Relaxed structures from a DFT study of Ir3Si5 (P21/c)

They can include metastable forms and reference structures, such as a clean host or a free molecule. Learned potentials proposed many of the starting structures, and made any amorphous part.

A crystal (24 Ir and 40 Si atoms), relaxed in rev-vdW-DF2:
64
Lattice="6.4525 0 -0.0064 0 14.2686 0 -5.1973 0 10.4131" pbc="T T T"
Si 2.228 6.226 0.098
Ir 4.914 11.923 0.066
Si 5.627 2.267 0.694
Si 4.404 14.128 0.794
Si -0.167 9.28 0.946
Si 4.985 5.523 1.127
Ir 2.257 12.935 1.073
Ir 2.181 8.535 1.152
Ir 0.836 4.758 1.388
Si 3.228 10.719 1.491
Si 1.26 0.816 1.715
Si -0.017 12.707 1.797
Si 2.581 3.144 1.978
Si 0.594 6.964 2.131
Ir 4.744 7.754 2.358
Ir 4.874 3.534 2.535
Ir -1.02 10.668 2.666
Ir -0.89 0.619 2.842
Si 3.26 14.098 3.069
Si 1.273 10.279 3.222
Si 3.87 5.572 3.403
Si 2.594 7.95 3.485
Si 0.626 3.585 3.709
Ir 3.018 11.892 3.812
Ir 1.673 1.401 4.048
Ir 1.596 5.801 4.127
Si -1.132 12.657 4.073
Si 4.021 2.146 4.254
Si -0.551 6.994 4.406
Si -1.773 9.401 4.506
Ir -1.06 4.788 5.134
Si 1.626 13.36 5.102
Si -0.371 0.909 5.305
Ir 2.316 9.48 5.273
Si 3.028 4.868 5.9
Si 1.806 7.275 6
Si -2.765 12.123 6.153
Si 2.387 1.612 6.333
Ir -0.341 8.468 6.28
Ir -0.418 12.868 6.358
Ir -1.763 2.376 6.595
Si 0.629 10.684 6.698
Si -1.339 6.318 6.921
Si -2.615 8.696 7.004
Si -0.018 3.99 7.185
Si -2.005 0.171 7.338
Ir 2.145 13.649 7.565
Ir 2.275 3.601 7.741
Ir -3.619 10.735 7.872
Ir -3.489 6.515 8.049
Si 0.661 7.305 8.275
Si -1.326 11.124 8.428
Si 1.272 1.562 8.609
Si -0.005 13.453 8.692
Si -1.973 3.55 8.915
Ir 0.419 9.511 9.019
Ir -1.002 1.334 9.334
Ir -0.926 5.733 9.255
Si -3.73 8.746 9.28
Si 1.422 4.988 9.461
Si -3.149 0.141 9.613
Si -4.372 12.002 9.713
Ir -3.659 2.346 10.34
Si -0.973 8.043 10.308
